Relaxed surfaces of GeCu3 (Pmmn)

Miller indices refer to the conventional cell with roughly a = 5.2 Å, b = 4.2 Å, c = 4.5 Å. A slab's termination, or an adsorbate's site, needn't be the most stable one. Unless it was free, the lattice is the bulk crystal's, which may come from another functional.

A (001) slab with H added as an adsorbate (Cu24Ge8H), relaxed in r2SCAN with the first 16 atoms held:
33
Lattice="4.173 5.237 0 -4.173 5.237 0 0 0 21.7032" pbc="T T F"
Ge -1.043 1.309 5.931
Ge -1.043 6.546 5.931
Cu -1.043 3.928 6.021
Cu 3.13 3.928 6.021
Cu 1.043 2.589 6.548
Cu -3.13 5.266 6.548
Cu 1.043 5.266 6.548
Cu 1.043 7.826 6.548
Cu -1.043 2.596 8.162
Cu -1.043 5.26 8.162
Cu 3.13 5.26 8.162
Cu -1.043 7.833 8.162
Ge -3.13 3.928 8.717
Ge 1.043 3.928 8.717
Cu 1.043 1.309 8.827
Cu 1.043 6.546 8.827
Ge -1.042 1.309 10.444
Cu -1.038 3.925 10.406
Cu -1.038 9.168 10.406
Ge -1.043 6.546 10.485
Cu 1.039 2.63 11.033
Cu -3.133 5.225 11.033
Cu 1.052 5.227 11.032
Cu 1.052 7.866 11.032
Cu -1.056 2.669 12.701
Cu -1.075 5.225 12.683
Cu 3.117 5.187 12.701
Cu -1.075 7.868 12.683
Cu 0.995 1.309 13.226
Ge 1.031 3.949 13.225
Cu 1.015 6.546 13.185
Ge 1.031 9.143 13.225
H -0.737 1.309 13.668

A (001) slab with H added as an adsorbate (Cu24Ge8H), relaxed in r2SCAN with the first 16 atoms held:
33
Lattice="4.173 5.237 0 -4.173 5.237 0 0 0 21.7032" pbc="T T F"
Ge -1.043 1.309 5.931
Ge -1.043 6.546 5.931
Cu -1.043 3.928 6.021
Cu 3.13 3.928 6.021
Cu 1.043 2.589 6.548
Cu -3.13 5.266 6.548
Cu 1.043 5.266 6.548
Cu 1.043 7.826 6.548
Cu -1.043 2.596 8.162
Cu -1.043 5.26 8.162
Cu 3.13 5.26 8.162
Cu -1.043 7.833 8.162
Ge -3.13 3.928 8.717
Ge 1.043 3.928 8.717
Cu 1.043 1.309 8.827
Cu 1.043 6.546 8.827
Cu -1.043 3.927 10.403
Cu 3.13 3.927 10.403
Ge 3.13 6.545 10.441
Ge -1.043 6.545 10.48
Cu 1.038 2.628 11.034
Cu -3.135 5.225 11.034
Cu 1.048 5.225 11.034
Cu 1.049 7.865 11.034
Cu -1.043 2.689 12.685
Cu -1.043 5.237 12.686
Cu 3.13 5.161 12.686
Cu -1.043 7.849 12.686
Cu 1.001 1.306 13.207
Ge 1.043 3.925 13.227
Cu 1.086 6.543 13.207
Ge 1.043 9.162 13.227
H 3.13 6.544 13.643

A (001) slab with H added as an adsorbate (Cu24Ge8H), relaxed in r2SCAN with the first 16 atoms held:
33
Lattice="4.173 5.237 0 -4.173 5.237 0 0 0 21.7032" pbc="T T F"
Ge -1.043 1.309 5.931
Ge -1.043 6.546 5.931
Cu -1.043 3.928 6.021
Cu 3.13 3.928 6.021
Cu 1.043 2.589 6.548
Cu -3.13 5.266 6.548
Cu 1.043 5.266 6.548
Cu 1.043 7.826 6.548
Cu -1.043 2.596 8.162
Cu -1.043 5.26 8.162
Cu 3.13 5.26 8.162
Cu -1.043 7.833 8.162
Ge -3.13 3.928 8.717
Ge 1.043 3.928 8.717
Cu 1.043 1.309 8.827
Cu 1.043 6.546 8.827
Cu -1.037 3.928 10.342
Cu 3.124 3.928 10.342
Ge -1.043 1.309 10.502
Ge -1.043 6.546 10.502
Cu -3.13 5.209 11.039
Cu 1.043 7.883 11.039
Cu 1.043 2.649 11.084
Cu 1.043 5.207 11.084
Cu -1.022 2.671 12.658
Cu -1.022 5.185 12.658
Cu 3.109 5.185 12.658
Cu -1.064 7.908 12.658
Cu -3.13 6.532 13.168
Cu 1.043 6.561 13.168
Ge -3.13 3.928 13.265
Ge 1.043 3.928 13.519
H 1.043 3.928 15.067

A (001) slab with CH3 added as an adsorbate (CCu24Ge8H3), relaxed in r2SCAN with the first 16 atoms held:
36
Lattice="4.173 5.237 0 -4.173 5.237 0 0 0 21.7032" pbc="T T F"
Ge -1.043 1.309 5.931
Ge -1.043 6.546 5.931
Cu -1.043 3.928 6.021
Cu 3.13 3.928 6.021
Cu 1.043 2.589 6.548
Cu -3.13 5.266 6.548
Cu 1.043 5.266 6.548
Cu 1.043 7.826 6.548
Cu -1.043 2.596 8.162
Cu -1.043 5.26 8.162
Cu 3.13 5.26 8.162
Cu -1.043 7.833 8.162
Ge -3.13 3.928 8.717
Ge 1.043 3.928 8.717
Cu 1.043 1.309 8.827
Cu 1.043 6.546 8.827
Cu -1.016 3.928 10.345
Cu -1.038 9.165 10.346
Ge -1.03 1.307 10.503
Ge -1.028 6.547 10.503
Cu -3.112 5.206 11.029
Cu 1.061 7.886 11.028
Cu 1.061 2.648 11.083
Cu 1.061 5.203 11.094
Cu -0.998 2.674 12.656
Cu -0.999 5.184 12.658
Cu 3.122 5.186 12.664
Cu -1.053 7.908 12.662
Cu -3.111 6.525 13.154
Cu 1.063 6.572 13.155
Ge -3.11 3.928 13.259
Ge 1.062 3.927 13.561
C 1.045 3.948 15.559
H 0.51 3.074 15.925
H 2.07 3.927 15.922
H 0.547 4.853 15.905

A (001) slab with CH3 added as an adsorbate (CCu24Ge8H3), relaxed in r2SCAN with the first 16 atoms held:
36
Lattice="4.173 5.237 0 -4.173 5.237 0 0 0 21.7032" pbc="T T F"
Ge -1.043 1.309 5.931
Ge -1.043 6.546 5.931
Cu -1.043 3.928 6.021
Cu 3.13 3.928 6.021
Cu 1.043 2.589 6.548
Cu -3.13 5.266 6.548
Cu 1.043 5.266 6.548
Cu 1.043 7.826 6.548
Cu -1.043 2.596 8.162
Cu -1.043 5.26 8.162
Cu 3.13 5.26 8.162
Cu -1.043 7.833 8.162
Ge -3.13 3.928 8.717
Ge 1.043 3.928 8.717
Cu 1.043 1.309 8.827
Cu 1.043 6.546 8.827
Cu -1.061 3.926 10.419
Cu 3.112 3.929 10.419
Ge -1.068 6.546 10.495
Ge 3.112 6.546 10.451
Cu 1.034 5.223 10.996
Cu 1.034 7.869 10.996
Cu 1 2.614 11.054
Cu -3.173 5.241 11.054
Cu -1.168 5.189 12.687
Cu -1.168 7.904 12.687
Cu -1.111 2.588 12.757
Cu 3.062 5.268 12.757
Cu 0.868 6.546 13.117
Ge 0.956 3.991 13.172
Ge 0.956 9.101 13.172
Cu 0.951 1.309 13.285
C -0.617 1.309 14.685
H -1.144 2.192 15.046
H 3.028 5.663 15.046
H 0.362 1.309 15.208
